Relaxed structures from a DFT study of the reaction SiCl4(g) + H* → SiCl3* + HCl(g) (exchange with a surface group; the two bonds swap partners) at a surface Si atom on H-covered Si(110)

They can include metastable forms and reference structures, such as a clean host or a free molecule. Learned potentials proposed many of the starting structures, and made any amorphous part.

A slab (Cl4H24Si61), relaxed in r2SCAN+rVV10 with the first 24 atoms held:
89
Lattice="11.5311 0 0 0 10.8716 0 0 0 27.5" pbc="T T F"
H 0 0.499 6
H 3.844 0.499 6
H 7.687 0.499 6
H 1.922 3.578 6
H 5.766 3.578 6
H 9.609 3.578 6
H 0 5.934 6
H 3.844 5.934 6
H 7.687 5.934 6
H 1.922 9.014 6
H 5.766 9.014 6
H 9.609 9.014 6
Si 0 1.359 7.217
Si 3.844 1.359 7.217
Si 7.687 1.359 7.217
Si 1.922 2.718 7.217
Si 5.766 2.718 7.217
Si 9.609 2.718 7.217
Si 0 6.795 7.217
Si 3.844 6.795 7.217
Si 7.687 6.795 7.217
Si 1.922 8.154 7.217
Si 5.766 8.154 7.217
Si 9.609 8.154 7.217
Si 0.002 0 9.131
Si 3.844 0 9.129
Si 7.689 -0.001 9.129
Si 1.922 4.078 9.129
Si 5.767 4.078 9.128
Si 9.61 4.078 9.132
Si 0.001 5.435 9.131
Si 3.846 5.436 9.131
Si 7.688 5.436 9.13
Si 1.922 9.512 9.131
Si 5.767 9.513 9.131
Si 9.61 9.512 9.13
Si 3.845 1.358 11.049
Si 7.69 1.359 11.048
Si 5.767 2.716 11.044
Si 9.612 2.719 11.049
Si 0.002 1.359 11.05
Si 1.924 2.72 11.051
Si 0.002 6.795 11.05
Si 3.846 6.795 11.051
Si 7.689 6.795 11.05
Si 1.924 8.154 11.051
Si 5.767 8.156 11.051
Si 9.612 8.155 11.05
Si 0.002 0.001 12.973
Si 3.845 0.003 12.971
Si 7.69 0.004 12.97
Si 1.924 4.077 12.97
Si 5.769 4.072 12.964
Si 9.611 4.078 12.97
Si 0.002 5.437 12.97
Si 3.848 5.435 12.971
Si 7.688 5.437 12.968
Si 1.925 9.513 12.972
Si 5.768 9.515 12.972
Si 9.612 9.513 12.972
Si 0.002 1.369 14.885
Si 3.842 1.367 14.885
Si 7.694 1.367 14.884
Si 1.923 2.712 14.882
Si 5.768 2.704 14.874
Si 9.612 2.713 14.882
Si 0.004 6.804 14.883
Si 3.848 6.802 14.883
Si 7.688 6.802 14.881
Si 1.926 8.146 14.883
Si 5.768 8.148 14.884
Si 9.611 8.144 14.883
H 0.001 0.493 16.096
H 3.832 0.482 16.089
H 7.703 0.481 16.087
H 1.921 3.591 16.092
H 5.769 3.606 16.064
H 9.615 3.591 16.093
H 0.005 5.928 16.095
H 3.845 5.927 16.095
H 7.685 5.923 16.091
H 1.929 9.018 16.097
H 5.773 9.023 16.097
H 9.609 9.019 16.096
Cl 5.786 1.08 18.579
Cl 4.07 3.903 18.618
Cl 7.381 3.971 18.657
Si 5.738 2.975 19.288
Cl 5.717 2.939 21.31

A slab (Cl4H24Si61), relaxed in r2SCAN+rVV10 with the first 24 atoms held:
89
Lattice="11.5311 0 0 0 10.8716 0 0 0 27.5" pbc="T T F"
H 0 0.499 6
H 3.844 0.499 6
H 7.687 0.499 6
H 1.922 3.578 6
H 5.766 3.578 6
H 9.609 3.578 6
H 0 5.934 6
H 3.844 5.934 6
H 7.687 5.934 6
H 1.922 9.014 6
H 5.766 9.014 6
H 9.609 9.014 6
Si 0 1.359 7.217
Si 3.844 1.359 7.217
Si 7.687 1.359 7.217
Si 1.922 2.718 7.217
Si 5.766 2.718 7.217
Si 9.609 2.718 7.217
Si 0 6.795 7.217
Si 3.844 6.795 7.217
Si 7.687 6.795 7.217
Si 1.922 8.154 7.217
Si 5.766 8.154 7.217
Si 9.609 8.154 7.217
Si 1.922 4.078 9.13
Si 5.765 4.078 9.131
Si 9.609 4.078 9.129
Si 0 5.435 9.129
Si 3.844 5.435 9.131
Si 7.687 5.435 9.13
Si 1.922 9.512 9.131
Si 5.765 9.512 9.13
Si 9.609 9.513 9.13
Si 0 10.87 9.13
Si 3.844 10.87 9.128
Si 7.687 10.87 9.128
Si 0 1.359 11.049
Si 3.844 1.36 11.045
Si 7.687 1.36 11.043
Si 1.922 2.718 11.048
Si 9.609 2.718 11.045
Si -0.001 6.794 11.048
Si 1.922 8.151 11.049
Si 5.765 8.153 11.05
Si 9.608 8.151 11.047
Si 5.765 2.719 11.052
Si 3.845 6.793 11.051
Si 7.686 6.792 11.051
Si -0.001 0 12.968
Si 3.843 -0.001 12.961
Si 7.688 0.003 12.961
Si 1.922 4.077 12.969
Si 5.765 4.069 12.981
Si 9.608 4.075 12.965
Si -0.001 5.434 12.966
Si 3.846 5.434 12.973
Si 7.685 5.433 12.974
Si 1.921 9.512 12.967
Si 5.767 9.514 12.968
Si 9.608 9.513 12.964
Si 3.835 1.36 14.873
Si 7.69 1.363 14.876
Si 11.528 1.365 14.882
Si 1.918 2.708 14.878
Si 5.762 2.696 14.896
Si 9.609 2.71 14.877
Si 0.001 6.802 14.876
Si 3.846 6.806 14.882
Si 7.688 6.805 14.883
Si 1.923 8.146 14.879
Si 9.612 8.145 14.873
Si 5.768 8.15 14.882
H 3.807 0.467 16.071
H 7.704 0.458 16.064
H 11.527 0.492 16.096
H 1.923 3.579 16.093
H 5.761 3.568 16.11
H 9.617 3.599 16.078
H -0.001 5.93 16.091
H 3.846 5.934 16.097
H 7.689 5.933 16.098
H 1.918 9.019 16.092
H 5.771 9.027 16.094
H 9.619 9.025 16.08
Cl 5.553 0.489 18.511
Cl 8.143 2.525 18.642
Cl 8.61 10.126 18.74
Si 7.392 0.767 19.304
Cl 7.258 0.804 21.321

A slab (Cl4H24Si61), relaxed in r2SCAN+rVV10 with the first 24 atoms held:
89
Lattice="11.5311 0 0 0 10.8716 0 0 0 27.5" pbc="T T F"
H 0 0.499 6
H 3.844 0.499 6
H 7.687 0.499 6
H 1.922 3.578 6
H 5.766 3.578 6
H 9.609 3.578 6
H 0 5.934 6
H 3.844 5.934 6
H 7.687 5.934 6
H 1.922 9.014 6
H 5.766 9.014 6
H 9.609 9.014 6
Si 0 1.359 7.217
Si 3.844 1.359 7.217
Si 7.687 1.359 7.217
Si 1.922 2.718 7.217
Si 5.766 2.718 7.217
Si 9.609 2.718 7.217
Si 0 6.795 7.217
Si 3.844 6.795 7.217
Si 7.687 6.795 7.217
Si 1.922 8.154 7.217
Si 5.766 8.154 7.217
Si 9.609 8.154 7.217
Si 1.921 4.078 9.13
Si 5.765 4.079 9.126
Si 9.608 4.078 9.128
Si 3.843 5.435 9.129
Si 7.687 5.436 9.129
Si 11.53 5.436 9.13
Si 1.92 9.513 9.129
Si 5.765 9.513 9.13
Si 9.608 9.513 9.13
Si 3.842 10.87 9.128
Si 7.687 10.87 9.13
Si 11.53 10.87 9.129
Si 3.842 1.357 11.045
Si 11.529 1.358 11.047
Si 1.92 2.716 11.048
Si 5.764 2.715 11.039
Si 9.607 2.716 11.044
Si 3.842 6.797 11.045
Si 7.686 6.796 11.048
Si 11.529 6.797 11.048
Si 1.92 8.155 11.047
Si 7.685 1.357 11.05
Si 5.765 8.156 11.051
Si 9.607 8.156 11.05
Si 3.843 0.001 12.966
Si 7.684 0.007 12.979
Si 11.528 -0.001 12.968
Si 1.92 4.076 12.967
Si 5.762 4.076 12.952
Si 9.608 4.076 12.959
Si 3.841 5.435 12.959
Si 7.684 5.433 12.964
Si 11.529 5.435 12.965
Si 1.92 9.514 12.967
Si 5.765 9.512 12.976
Si 9.604 9.514 12.972
Si 0 1.368 14.877
Si 3.843 1.37 14.875
Si 7.684 1.383 14.89
Si 1.921 2.711 14.88
Si 5.759 2.721 14.866
Si 9.614 2.716 14.872
Si 3.836 6.798 14.872
Si 7.683 6.793 14.88
Si 11.527 6.801 14.876
Si 1.917 8.144 14.875
Si 5.761 8.136 14.884
Si 9.603 8.14 14.879
H 5.747 3.636 16.047
H 3.845 0.485 16.08
H 7.68 0.511 16.104
H 11.526 0.497 16.092
H 1.923 3.584 16.095
H 9.636 3.607 16.072
H 3.823 5.916 16.077
H 7.687 5.915 16.091
H 11.529 5.927 16.089
H 1.919 9.015 16.09
H 5.761 9.003 16.102
H 9.602 9.011 16.095
Cl 7.838 3.151 18.481
Cl 4.702 2.122 18.653
Cl 5.389 5.357 18.694
Si 6.018 3.527 19.28
Cl 6.147 3.474 21.297

A slab (Cl3H23Si61), relaxed in r2SCAN+rVV10 with the first 24 atoms held:
87
Lattice="11.5311 0 0 0 10.8716 0 0 0 27.5" pbc="T T F"
H 0 0.499 6
H 3.844 0.499 6
H 7.687 0.499 6
H 1.922 3.578 6
H 5.766 3.578 6
H 9.609 3.578 6
H 0 5.934 6
H 3.844 5.934 6
H 7.687 5.934 6
H 1.922 9.014 6
H 5.766 9.014 6
H 9.609 9.014 6
Si 0 1.359 7.217
Si 3.844 1.359 7.217
Si 7.687 1.359 7.217
Si 1.922 2.718 7.217
Si 5.766 2.718 7.217
Si 9.609 2.718 7.217
Si 0 6.795 7.217
Si 3.844 6.795 7.217
Si 7.687 6.795 7.217
Si 1.922 8.154 7.217
Si 5.766 8.154 7.217
Si 9.609 8.154 7.217
Si 3.848 0.003 9.128
Si 7.684 0.003 9.128
Si 1.923 4.08 9.124
Si 9.608 4.08 9.125
Si 0.001 5.432 9.125
Si 3.849 5.432 9.13
Si 7.684 5.431 9.127
Si 1.925 9.512 9.131
Si 5.766 9.512 9.128
Si 9.606 9.513 9.13
Si 0.001 10.869 9.129
Si 5.766 4.07 9.154
Si 0 1.369 11.037
Si 3.845 1.368 11.043
Si 7.689 1.369 11.043
Si 1.923 2.727 11.044
Si 9.61 2.726 11.042
Si 0 6.789 11.042
Si 7.681 6.783 11.049
Si 1.925 8.14 11.043
Si 5.766 8.15 11.043
Si 9.607 8.142 11.041
Si 5.766 2.728 11.107
Si 3.851 6.783 11.052
Si 9.618 9.507 12.95
Si 0 10.87 12.944
Si 3.834 10.862 12.937
Si 7.698 10.863 12.938
Si 1.921 4.079 12.965
Si 9.61 4.081 12.965
Si 0 5.441 12.967
Si 3.842 5.443 12.992
Si 7.69 5.444 12.987
Si 1.914 9.507 12.95
Si 5.767 9.52 12.951
Si 5.766 4.083 13.072
Si 3.809 1.32 14.862
Si 7.723 1.32 14.865
Si 0 1.351 14.857
Si 1.913 2.7 14.861
Si 9.619 2.702 14.861
Si 0.001 6.81 14.877
Si 3.84 6.846 14.874
Si 7.692 6.844 14.872
Si 1.91 8.168 14.875
Si 5.766 8.18 14.871
Si 9.622 8.167 14.875
Si 5.765 2.623 14.97
H 3.751 0.416 16.046
H 7.784 0.416 16.049
H -0.001 0.48 16.07
H 1.895 3.567 16.075
H 9.639 3.571 16.073
H 0.002 5.939 16.091
H 3.841 5.982 16.087
H 7.688 5.974 16.082
H 1.898 9.05 16.08
H 9.631 9.049 16.08
H 5.77 9.068 16.074
Si 5.766 3.108 17.284
Cl 4.123 4.08 18.024
Cl 7.416 4.072 18.019
Cl 5.765 1.257 18.182
